Relaxed structures: R-3m Bi4Se3(0001) on R-3 Y6WO12(10-11)

8 cells of Bi4Se3(0001) on 3 of Y6WO12(10-11), with [1-210] along [10-1-2]; the film is strained by −1.4% and −2.1% in the plane and +3.3% along its normal. The learned potential PET-MAD placed the film on the substrate, for up to three pairs of terminations. DFT then relaxed up to 6 Å on each side of the interface, with the rest of the substrate held and the rest of the film rigid, and the same atoms of each slab alone.

The interface (32 Bi, 108 O, 24 Se, 9 W and 54 Y atoms), relaxed in r2SCAN+rVV10:
227
Lattice="5.4516 6.3453 0 -13.8038 6.3453 0 0 0 44.8" pbc="T T F"
O -9.458 7.253 6.627
O -3.039 7.253 6.627
O 3.379 7.253 6.627
O -5.851 2.704 6.742
O 0.567 2.704 6.742
O -6.818 9.049 6.742
Y -3.808 1.9 7.012
Y -11.193 8.245 7.012
Y -4.775 8.245 7.012
O -3.413 4.144 7.49
O 3.005 4.144 7.49
O -4.38 10.489 7.49
Y -5.622 4.567 7.66
Y 0.797 4.567 7.66
Y -6.589 10.912 7.66
O -12.437 6.656 7.937
O -6.019 6.656 7.937
O 0.4 6.656 7.937
Y -0.657 1.414 8.084
Y -8.043 7.759 8.084
Y -1.624 7.759 8.084
O -7.398 3.817 8.853
O -0.98 3.817 8.853
O -8.365 10.162 8.853
O -3.134 2.219 9.174
O -10.519 8.564 9.174
O -4.101 8.564 9.174
W -2.797 4.142 9.28
W -10.182 10.488 9.28
W -3.764 10.488 9.28
O -9.048 6.002 9.456
O -2.63 6.002 9.456
O 3.789 6.002 9.456
O -4.756 4.468 9.726
O 1.663 4.468 9.726
O -5.722 10.813 9.726
Y -11.603 6.79 10.159
Y -5.184 6.79 10.159
Y 1.234 6.79 10.159
O 0.281 1.538 10.251
O -7.105 7.883 10.251
O -0.686 7.883 10.251
O -2.321 3.985 11.137
O -9.706 10.331 11.137
O -3.288 10.331 11.137
Y -6.366 3.515 11.189
Y 0.053 3.515 11.189
Y -7.332 9.86 11.189
Y -8.327 6.523 11.667
Y -1.908 6.523 11.667
Y 4.51 6.523 11.667
O -6.323 5.676 11.789
O 0.095 5.676 11.789
O -7.29 12.021 11.789
O -10.431 7.173 11.934
O -4.012 7.173 11.934
O 2.406 7.173 11.934
O -0.822 2.142 12.785
O -8.207 8.487 12.785
O -1.789 8.487 12.785
O -4.929 3.639 12.931
O 1.489 3.639 12.931
O -5.896 9.984 12.931
Y -2.926 2.792 13.052
Y -10.311 9.137 13.052
Y -3.892 9.137 13.052
Y -11.291 5.776 13.523
Y -4.873 5.776 13.523
Y 1.546 5.776 13.523
O -8.914 5.354 13.635
O -2.496 5.354 13.635
O 3.923 5.354 13.635
O -11.563 7.761 14.379
O -5.144 7.761 14.379
O 1.274 7.761 14.379
Y 0.317 2.59 14.588
Y -7.068 8.935 14.588
Y -0.649 8.935 14.588
O -6.494 4.934 15.022
O -0.076 4.934 15.022
O -7.461 11.28 15.022
O -2.151 3.307 15.283
O -9.536 9.653 15.283
O -3.118 9.653 15.283
W -8.352 5.22 15.482
W -1.934 5.22 15.482
W 4.485 5.22 15.482
O -0.749 0.787 15.682
O -8.135 7.132 15.682
O -1.716 7.132 15.682
O -10.21 5.505 15.942
O -3.792 5.505 15.942
O 2.627 5.505 15.942
Y -3.218 1.505 16.376
Y -10.603 7.85 16.376
Y -4.185 7.85 16.376
O -5.142 2.679 16.585
O 1.277 2.679 16.585
O -6.108 9.024 16.585
O -7.79 5.086 17.329
O -1.371 5.086 17.329
O -8.757 11.431 17.329
Y -5.413 4.664 17.441
Y 1.006 4.664 17.441
Y -6.38 11.01 17.441
Y 0.025 1.303 17.912
Y -7.36 7.648 17.912
Y -0.942 7.648 17.912
O -11.775 6.801 18.033
O -5.356 6.801 18.033
O 1.062 6.801 18.033
O -2.078 1.953 18.179
O -9.464 8.298 18.179
O -3.045 8.298 18.179
O -6.274 3.267 19.03
O 0.145 3.267 19.03
O -7.24 9.612 19.03
O -3.959 4.756 19.178
O 2.458 4.755 19.178
O -4.928 11.096 19.174
Y -8.381 3.902 19.311
Y -1.958 3.905 19.309
Y -9.351 10.243 19.304
O -7.961 6.464 19.83
O -1.538 6.459 19.843
O 4.895 6.479 19.843
Y -10.334 6.903 19.767
Y -3.915 6.913 19.774
Y 2.502 6.905 19.772
O -3.175 2.541 20.699
O -10.586 8.886 20.692
O -4.156 8.889 20.708
Y -5.108 3.668 20.813
Y 1.288 3.665 20.829
Y -6.085 10.008 20.817
O -11.931 5.981 21.263
O -5.527 5.992 21.263
O 0.912 5.977 21.273
O -7.632 4.439 21.492
O -1.184 4.427 21.508
O -8.598 10.778 21.505
W -7.464 6.305 21.687
W -1.055 6.308 21.705
W 5.381 6.304 21.697
O 0.195 1.894 21.849
O -7.211 8.241 21.799
O -0.745 8.224 21.799
O -9.298 6.577 22.116
O -2.866 6.559 22.137
O 3.559 6.572 22.134
Y -2.225 2.671 22.785
Y -9.613 8.993 22.763
Y -3.218 9.03 22.83
O -4.239 3.777 22.949
O 2.148 3.755 23.002
O -5.254 10.11 22.991
Y -11.034 5.846 23.398
Y -4.668 5.84 23.411
Y 1.781 5.857 23.382
O -13.238 6.307 23.486
O -6.867 6.326 23.493
O -0.431 6.317 23.503
Y 0.972 2.174 24.044
Y -6.461 8.55 24.003
Y -0.045 8.591 23.983
O 2.012 7.803 24.119
O -10.782 7.775 24.186
O -4.405 7.766 24.161
O -1.8 9.638 24.258
O -0.864 3.16 24.389
O -8.289 9.505 24.354
Bi -0.488 4.389 26.395
Bi -9.853 9.77 26.403
Bi -8.648 5.531 26.46
Bi -4.54 4.776 26.773
Bi -12.869 6.319 26.861
Bi 2.313 6.955 26.946
Bi -1.748 7.898 26.947
Bi -5.855 8.907 27.171
Bi 1.432 2.701 28.076
Bi -2.493 3.214 28.311
Bi -8.443 7.946 28.311
Bi -6.91 4.104 28.448
Bi -10.762 5.115 28.611
Bi 4.198 5.454 28.719
Bi -4.051 7.067 28.652
Bi 0.062 6.396 28.851
Se -0.81 1.714 31.296
Se -4.946 2.516 31.278
Se 1.918 4.879 31.313
Se -2.226 5.674 31.318
Se -6.373 6.484 31.303
Se -10.504 7.296 31.321
Se -3.627 9.639 31.294
Se -7.732 10.428 31.296
Bi -0.382 4.101 32.857
Bi -4.514 4.894 32.857
Bi -8.646 5.688 32.857
Bi -12.779 6.481 32.857
Bi 2.344 7.274 32.857
Bi -1.788 8.067 32.857
Bi -5.921 8.86 32.857
Bi -10.053 9.653 32.857
Se 1.465 2.522 34.714
Se -2.668 3.316 34.714
Se -6.8 4.109 34.714
Se 4.19 5.695 34.714
Se 0.058 6.488 34.714
Se -4.074 7.281 34.714
Se -8.207 8.075 34.714
Se -5.481 11.247 34.714
Bi -0.825 1.736 36.646
Bi -4.958 2.529 36.646
Bi 1.9 4.909 36.646
Bi -2.232 5.702 36.646
Bi -6.364 6.495 36.646
Bi -10.497 7.288 36.646
Bi -3.639 9.668 36.646
Bi -7.771 10.461 36.646
Se -0.388 4.118 38.152
Se -4.521 4.911 38.152
Se -8.653 5.704 38.152
Se -12.786 6.497 38.152
Se 2.337 7.29 38.152
Se -1.795 8.084 38.152
Se -5.927 8.877 38.152
Se -10.06 9.67 38.152

The strained slab of R-3m Bi4Se3(0001) alone (32 Bi and 24 Se atoms), relaxed in r2SCAN+rVV10:
56
Lattice="5.4516 6.3453 0 -13.8038 6.3453 0 0 0 25.6" pbc="T T F"
Bi -0.301 4.036 7.146
Bi -4.434 4.829 7.146
Bi -8.567 5.622 7.146
Bi -12.699 6.415 7.146
Bi 2.424 7.208 7.146
Bi -1.708 8.001 7.146
Bi -5.841 8.795 7.146
Bi -9.973 9.588 7.146
Bi 1.544 2.452 8.901
Bi -2.587 3.245 8.9
Bi -6.72 4.038 8.9
Bi 4.27 5.625 8.901
Bi 0.138 6.418 8.9
Bi -3.994 7.211 8.9
Bi -8.127 8.004 8.9
Bi -5.401 11.177 8.9
Se -0.768 1.683 11.624
Se -4.901 2.476 11.624
Se 1.958 4.856 11.624
Se -2.175 5.649 11.624
Se -6.307 6.442 11.624
Se -10.44 7.235 11.624
Se -3.582 9.614 11.624
Se -7.714 10.408 11.624
Bi -0.335 4.064 13.177
Bi -4.467 4.857 13.177
Bi -8.599 5.65 13.177
Bi -12.732 6.443 13.177
Bi 2.391 7.236 13.177
Bi -1.741 8.03 13.177
Bi -5.874 8.823 13.177
Bi -10.006 9.616 13.177
Se 1.512 2.485 15.035
Se -2.621 3.278 15.035
Se -6.753 4.071 15.035
Se 4.237 5.658 15.035
Se 0.105 6.451 15.035
Se -4.027 7.244 15.035
Se -8.16 8.037 15.035
Se -5.434 11.21 15.035
Bi -0.778 1.698 16.966
Bi -4.911 2.492 16.966
Bi 1.947 4.871 16.966
Bi -2.185 5.664 16.966
Bi -6.317 6.457 16.966
Bi -10.45 7.25 16.966
Bi -3.592 9.63 16.966
Bi -7.724 10.423 16.966
Se -0.341 4.08 18.472
Se -4.474 4.873 18.472
Se -8.606 5.667 18.472
Se -12.739 6.46 18.472
Se 2.384 7.253 18.472
Se -1.748 8.046 18.472
Se -5.88 8.839 18.472
Se -10.013 9.633 18.472

The interface (32 Bi, 108 O, 24 Se, 9 W and 54 Y atoms), relaxed in r2SCAN+rVV10:
227
Lattice="5.4516 6.3453 0 -13.8038 6.3453 0 0 0 46.08" pbc="T T F"
O -7.375 5.698 7.126
O -0.957 5.698 7.126
O -8.342 12.043 7.126
O -2.548 2.606 7.403
O -9.933 8.952 7.403
O -3.515 8.952 7.403
Y -9.161 6.558 7.504
Y -2.742 6.558 7.504
Y 3.676 6.558 7.504
O -10.204 4.826 8.526
O -3.786 4.826 8.526
O 2.632 4.826 8.526
O -11.557 7.383 8.536
O -5.138 7.383 8.536
O 1.28 7.383 8.536
W -3.872 2.84 8.599
W -11.257 9.185 8.599
W -4.839 9.185 8.599
O -5.728 3.163 8.736
O 0.691 3.163 8.736
O -6.695 9.508 8.736
Y -6.251 5.489 8.947
Y 0.167 5.489 8.947
Y -7.218 11.834 8.947
O -0.877 0.441 9.388
O -8.262 6.786 9.388
O -1.844 6.786 9.388
O -3.115 2.874 10.272
O -10.5 9.22 10.272
O -4.082 9.22 10.272
Y -0.77 2.377 10.374
Y -8.155 8.722 10.374
Y -1.736 8.722 10.374
O -7.294 4.525 10.825
O -0.876 4.525 10.825
Y -9.34 5.376 10.774
Y -2.921 5.376 10.774
Y 3.497 5.376 10.774
O -8.261 10.87 10.825
O -11.44 6.01 11.041
O -5.021 6.01 11.041
O 1.397 6.01 11.041
O -1.749 0.988 11.918
O -9.135 7.333 11.918
O -2.716 7.333 11.918
O 0.583 2.51 12.07
O -6.803 8.855 12.07
O -0.384 8.855 12.07
Y -11.251 7.923 12.184
Y -4.832 7.923 12.184
Y 1.586 7.923 12.184
Y -5.84 4.65 12.647
Y 0.579 4.65 12.647
Y -6.807 10.995 12.647
O -3.463 4.229 12.76
O 2.956 4.229 12.76
O -4.43 10.574 12.76
O -12.529 6.636 13.503
O -6.111 6.636 13.503
O 0.308 6.636 13.503
Y -0.649 1.464 13.712
Y -8.035 7.81 13.712
Y -1.616 7.81 13.712
O -7.461 3.809 14.147
O -1.043 3.809 14.147
O -8.428 10.154 14.147
O -3.118 2.182 14.407
O -10.503 8.527 14.407
O -4.085 8.527 14.407
W -2.9 4.095 14.606
W 3.518 4.095 14.606
W -3.867 10.44 14.606
O -9.101 6.007 14.806
O -2.683 6.007 14.806
O 3.736 6.007 14.806
O -4.758 4.38 15.066
O 1.66 4.38 15.066
O -5.725 10.726 15.066
Y -11.57 6.725 15.501
Y -5.152 6.725 15.501
Y 1.267 6.725 15.501
O 0.31 1.553 15.71
O -7.075 7.899 15.71
O -0.657 7.899 15.71
O -2.338 3.96 16.453
O -9.724 10.306 16.453
O -3.305 10.306 16.453
Y -6.38 3.539 16.565
Y 0.039 3.539 16.565
Y -7.346 9.884 16.565
Y -8.327 6.523 17.036
Y -1.908 6.523 17.036
Y 4.51 6.523 17.036
O -6.323 5.676 17.157
O 0.095 5.676 17.157
O -7.29 12.021 17.157
O -10.431 7.173 17.303
O -4.012 7.173 17.303
O 2.406 7.173 17.303
O -0.822 2.142 18.154
O -8.207 8.487 18.154
O -1.789 8.487 18.154
O -4.929 3.639 18.3
O 1.489 3.639 18.3
O -5.896 9.984 18.3
Y -2.926 2.792 18.421
Y -10.311 9.137 18.421
Y -3.892 9.137 18.421
Y -11.291 5.776 18.892
Y -4.873 5.776 18.892
Y 1.546 5.776 18.892
O -8.914 5.354 19.004
O -2.496 5.354 19.004
O 3.923 5.354 19.004
O -11.563 7.761 19.748
O -5.144 7.761 19.748
O 1.274 7.761 19.748
Y 0.309 2.592 19.978
Y -7.081 8.94 19.96
Y -0.642 8.916 19.967
O -6.525 4.931 20.329
O -0.1 4.949 20.315
O -7.466 11.28 20.311
O -9.54 9.643 20.63
O -2.155 3.301 20.655
O -3.151 9.655 20.672
W -8.343 5.214 20.822
W -1.925 5.226 20.834
W 4.496 5.233 20.821
O -0.757 0.772 21.125
O -8.165 7.135 21.087
O -1.757 7.139 21.107
O -10.21 5.506 21.33
O -3.792 5.502 21.299
O 2.661 5.492 21.336
Y -10.614 7.878 21.743
Y -3.22 1.517 21.775
Y -4.196 7.828 21.758
O -5.138 2.642 21.95
O 1.283 2.656 21.964
O -6.134 8.992 21.978
O -1.298 5.038 22.647
O -8.62 11.302 22.614
O -7.738 5.071 22.659
Y -6.324 10.975 22.82
Y -5.34 4.587 22.884
Y 1.069 4.599 22.909
Y -7.398 7.596 23.299
O -11.754 6.769 23.423
O -5.383 6.77 23.425
O 1.064 6.774 23.418
Y -0.954 7.656 23.383
Y 0.015 1.364 23.465
O -2.175 2.041 23.688
O -9.536 8.373 23.662
O -3.163 8.368 23.662
O -6.276 3.249 24.408
O 0.156 3.279 24.446
O -3.847 4.756 24.414
O 2.53 4.736 24.514
O -7.196 9.561 24.518
Y -9.235 10.522 24.546
Y -8.226 4.057 24.57
Y -1.801 4.159 24.604
O -4.942 11.034 24.636
Y -10.294 6.835 25.027
Y -3.839 6.762 25.047
Y 2.586 6.79 25.036
O -8.167 6.327 25.073
O 4.698 6.325 25.071
O -1.698 6.377 25.132
Bi -5.723 9.325 26.179
Bi -7.166 6.349 27.205
Bi -0.625 8.011 27.184
Bi 0.611 4.294 27.646
Bi -12.085 6.819 27.695
Bi -9.312 9.848 27.824
Bi -3.615 5.095 27.94
Bi -2.277 1.426 28.126
Bi -2.965 9.72 28.11
Bi -6.59 10.42 28.904
Bi -9.409 7.19 29.156
Bi -4.962 7.438 29.295
Bi -1.171 6.011 29.384
Bi -4.485 2.792 29.613
Bi 2.754 5.17 29.591
Bi 0.185 2.107 29.675
Se -1.691 3.557 32.09
Se -5.85 4.4 32.123
Se -9.955 5.13 32.112
Se 1.045 6.727 32.122
Se -3.09 7.526 32.096
Se -7.226 8.326 32.1
Se -11.317 9.091 32.099
Se -8.611 12.264 32.087
Bi -2.118 1.174 33.661
Bi 0.607 4.347 33.661
Bi -3.525 5.14 33.661
Bi -7.657 5.933 33.661
Bi -11.79 6.726 33.661
Bi -0.799 8.313 33.661
Bi -4.932 9.106 33.661
Bi -9.064 9.899 33.661
Se 0.175 1.968 35.518
Se -3.957 2.762 35.518
Se 2.901 5.141 35.518
Se -1.231 5.934 35.518
Se -5.364 6.727 35.518
Se -9.496 7.521 35.518
Se -2.638 9.9 35.518
Se -6.77 10.693 35.518
Bi -1.664 3.552 37.45
Bi -5.796 4.345 37.45
Bi -9.929 5.138 37.45
Bi 1.062 6.724 37.45
Bi -3.071 7.518 37.45
Bi -7.203 8.311 37.45
Bi -11.335 9.104 37.45
Bi -8.61 12.277 37.45
Se -2.101 1.17 38.956
Se 0.625 4.343 38.956
Se -3.507 5.136 38.956
Se -7.64 5.929 38.956
Se -11.772 6.722 38.956
Se -0.782 8.308 38.956
Se -4.914 9.101 38.956
Se -9.046 9.895 38.956

The interface (32 Bi, 108 O, 24 Se, 9 W and 54 Y atoms), relaxed in r2SCAN+rVV10:
227
Lattice="5.4516 6.3453 0 -13.8038 6.3453 0 0 0 44.8" pbc="T T F"
O -3.104 2.957 6.683
O -10.489 9.302 6.683
O -4.07 9.302 6.683
Y -1.005 2.535 6.809
Y -8.39 8.88 6.809
Y -1.972 8.88 6.809
O -7.378 4.581 7.261
O -0.96 4.581 7.261
Y -9.473 5.119 7.309
Y -3.055 5.119 7.309
Y 3.364 5.119 7.309
O -8.345 10.927 7.261
O -11.4 6.046 7.395
O -4.982 6.046 7.395
O 1.437 6.046 7.395
O -1.675 0.945 8.136
O -9.061 7.29 8.136
O -2.642 7.29 8.136
O 0.517 2.553 8.384
Y -11.27 7.969 8.39
Y -4.852 7.969 8.39
Y 1.567 7.969 8.39
O -6.868 8.898 8.384
O -0.449 8.898 8.384
Y -5.945 4.734 8.915
Y 0.474 4.734 8.915
Y -6.912 11.079 8.915
O -3.574 4.269 9.204
O 2.845 4.269 9.204
O -4.54 10.614 9.204
O -12.537 6.669 9.873
O -6.118 6.669 9.873
O 0.3 6.669 9.873
Y -0.646 1.453 10.077
Y -8.031 7.798 10.077
Y -1.613 7.798 10.077
O -7.486 3.812 10.502
O -1.067 3.812 10.502
O -8.452 10.157 10.502
O -3.096 2.181 10.744
O -10.481 8.526 10.744
O -4.063 8.526 10.744
W -2.922 4.072 11.015
W 3.497 4.072 11.015
W -3.889 10.417 11.015
O -9.096 6.007 11.182
O -2.678 6.007 11.182
O 3.741 6.007 11.182
O -4.735 4.374 11.536
O 1.683 4.374 11.536
O -5.702 10.72 11.536
Y -11.57 6.725 11.877
Y -5.152 6.725 11.877
Y 1.267 6.725 11.877
O 0.31 1.553 12.086
O -7.075 7.899 12.086
O -0.657 7.899 12.086
O -2.338 3.96 12.829
O -9.724 10.306 12.829
O -3.305 10.306 12.829
Y -6.38 3.539 12.941
Y 0.039 3.539 12.941
Y -7.346 9.884 12.941
Y -8.327 6.523 13.412
Y -1.908 6.523 13.412
Y 4.51 6.523 13.412
O -6.323 5.676 13.533
O 0.095 5.676 13.533
O -7.29 12.021 13.533
O -10.431 7.173 13.679
O -4.012 7.173 13.679
O 2.406 7.173 13.679
O -0.822 2.142 14.53
O -8.207 8.487 14.53
O -1.789 8.487 14.53
O -4.929 3.639 14.676
O 1.489 3.639 14.676
O -5.896 9.984 14.676
Y -2.926 2.792 14.797
Y -10.311 9.137 14.797
Y -3.892 9.137 14.797
Y -11.291 5.776 15.268
Y -4.873 5.776 15.268
Y 1.546 5.776 15.268
O -8.914 5.354 15.38
O -2.496 5.354 15.38
O 3.923 5.354 15.38
O -11.563 7.761 16.123
O -5.144 7.761 16.123
O 1.274 7.761 16.123
Y 0.317 2.59 16.333
Y -7.068 8.935 16.333
Y -0.649 8.935 16.333
O -6.494 4.934 16.767
O -0.076 4.934 16.767
O -7.461 11.28 16.767
O -2.151 3.307 17.027
O -9.536 9.653 17.027
O -3.118 9.653 17.027
W -8.352 5.22 17.227
W -1.934 5.22 17.227
W 4.485 5.22 17.227
O -0.749 0.787 17.427
O -8.135 7.132 17.427
O -1.716 7.132 17.427
O -10.21 5.505 17.687
O -3.792 5.505 17.687
O 2.627 5.505 17.687
Y -3.218 1.505 18.121
Y -10.603 7.85 18.121
Y -4.185 7.85 18.121
O -5.142 2.679 18.33
O 1.277 2.679 18.33
O -6.108 9.024 18.33
O -7.79 5.086 19.074
O -1.371 5.086 19.074
O -8.757 11.431 19.074
Y -5.413 4.664 19.186
Y 1.006 4.664 19.186
Y -6.38 11.01 19.186
Y 0.014 1.358 19.615
Y -7.369 7.723 19.611
Y -0.946 7.73 19.623
O -11.818 6.805 19.764
O -5.389 6.81 19.75
O 1.025 6.804 19.757
O -2.102 1.956 19.918
O -3.064 8.321 19.902
O -9.503 8.304 19.95
O -6.255 3.292 20.825
O 0.178 3.267 20.828
O -7.213 9.61 20.822
Y -8.377 3.899 21.009
Y -1.967 3.89 21.027
O -10.383 4.794 20.976
O -3.962 4.782 20.967
O 2.434 4.764 20.965
Y -9.342 10.248 21.043
O -8 6.421 21.422
O -1.619 6.439 21.447
O 4.741 6.414 21.451
Y -4.005 6.92 21.488
Y 2.369 6.905 21.509
Y -10.456 6.917 21.551
O -3.14 2.535 22.401
O -4.041 8.898 22.389
O -10.549 8.952 22.476
Y 1.271 3.776 22.758
Y -6.035 10.129 22.834
Y -5.059 3.809 22.852
O -12.076 6.077 22.948
O -5.642 6.18 22.894
O 0.81 6.059 22.978
W -7.491 6.435 23.149
W -0.124 0.077 23.164
O -1.147 4.449 23.233
W -1.064 6.43 23.171
O -8.549 10.777 23.291
O 0.185 1.864 23.434
O -7.537 4.542 23.422
O -0.714 8.208 23.442
O -7.209 8.211 23.648
O -9.255 6.728 23.709
O -2.716 6.68 23.913
O 3.708 6.617 23.983
Y -2.201 2.745 24.313
Y -9.443 8.958 24.299
Y -3.107 9.057 24.323
O -3.935 3.754 24.644
O -4.817 10.129 24.575
O 2.302 3.468 24.855
Se -0.449 5.33 26.442
Se -12.456 7.159 26.704
Se -4.247 5.896 26.835
Se -9.147 10.63 26.81
Bi 1.889 3.587 26.875
Se -8.302 6.681 26.867
Se -1.51 9.035 26.922
Se -2.699 1.771 27.033
Se -5.612 9.721 27.001
Bi -2.373 4.316 28.317
Bi -6.46 5.077 28.384
Bi -10.582 5.849 28.423
Bi 0.367 7.324 28.454
Bi -3.808 8.201 28.473
Bi 4.641 6.711 28.584
Bi -7.808 8.973 28.566
Se -0.475 2.684 30.246
Se -4.635 3.418 30.201
Se 2.215 5.822 30.216
Se -8.743 4.263 30.333
Se -1.838 6.571 30.28
Se -7.387 11.377 30.35
Se -5.983 7.339 30.38
Se -10.19 8.161 30.37
Bi -2.769 1.848 32.19
Bi -0.043 5.021 32.19
Bi -4.176 5.814 32.19
Bi -8.308 6.607 32.19
Bi -12.44 7.4 32.19
Bi -1.45 8.986 32.19
Bi -5.582 9.779 32.19
Bi -9.715 10.573 32.19
Se 1.799 3.441 33.728
Se -2.334 4.234 33.728
Se -6.466 5.027 33.728
Se -10.599 5.821 33.728
Se 4.524 6.614 33.728
Se 0.392 7.407 33.728
Se -3.74 8.2 33.728
Se -7.873 8.993 33.728
Bi -0.515 2.661 36.446
Bi -4.648 3.454 36.446
Bi -8.78 4.247 36.446
Bi 2.21 5.834 36.446
Bi -1.922 6.627 36.446
Bi -6.054 7.42 36.446
Bi -10.187 8.213 36.446
Bi -7.461 11.386 36.446
Bi -2.806 1.874 38.235
Bi -0.08 5.047 38.235
Bi -4.213 5.84 38.235
Bi -8.345 6.633 38.235
Bi -12.478 7.426 38.235
Bi -1.487 9.012 38.235
Bi -5.619 9.806 38.235
Bi -9.752 10.599 38.235

The strained slab of R-3m Bi4Se3(0001) alone (32 Bi and 24 Se atoms), relaxed in r2SCAN+rVV10:
56
Lattice="5.4516 6.3453 0 -13.8038 6.3453 0 0 0 25.6" pbc="T T F"
Se -2.628 1.963 7.113
Se 0.098 5.136 7.113
Se -4.035 5.929 7.113
Se -8.167 6.722 7.113
Se -12.3 7.516 7.113
Se -1.309 9.102 7.113
Se -5.441 9.895 7.113
Se -9.574 10.688 7.113
Bi -0.786 0.38 8.627
Bi 1.94 3.553 8.627
Bi -2.193 4.346 8.627
Bi -6.325 5.139 8.627
Bi -10.457 5.932 8.627
Bi 0.533 7.519 8.627
Bi -3.599 8.312 8.627
Bi -7.732 9.105 8.627
Se -0.352 2.764 10.542
Se -4.484 3.557 10.542
Se -8.617 4.35 10.542
Se 2.374 5.936 10.542
Se -1.758 6.729 10.542
Se -5.891 7.523 10.542
Se -10.023 8.316 10.542
Se -7.297 11.489 10.542
Bi -2.647 1.972 12.427
Bi 0.079 5.145 12.427
Bi -4.054 5.938 12.427
Bi -8.186 6.731 12.427
Bi -12.319 7.524 12.427
Bi -1.328 9.111 12.427
Bi -5.46 9.904 12.427
Bi -9.593 10.697 12.427
Se -0.805 0.393 13.965
Se 1.92 3.566 13.965
Se -2.212 4.359 13.965
Se -6.344 5.152 13.965
Se -10.477 5.945 13.965
Se 0.514 7.531 13.965
Se -3.619 8.325 13.965
Se -7.751 9.118 13.965
Bi -0.394 2.786 16.683
Bi -4.526 3.579 16.683
Bi -8.658 4.372 16.683
Bi 2.332 5.958 16.683
Bi -1.8 6.752 16.683
Bi -5.933 7.545 16.683
Bi -10.065 8.338 16.683
Bi -7.339 11.51 16.683
Bi -2.684 1.999 18.471
Bi 0.041 5.171 18.471
Bi -4.091 5.964 18.471
Bi -8.223 6.758 18.471
Bi -12.356 7.551 18.471
Bi -1.365 9.137 18.471
Bi -5.498 9.93 18.471
Bi -9.63 10.723 18.471
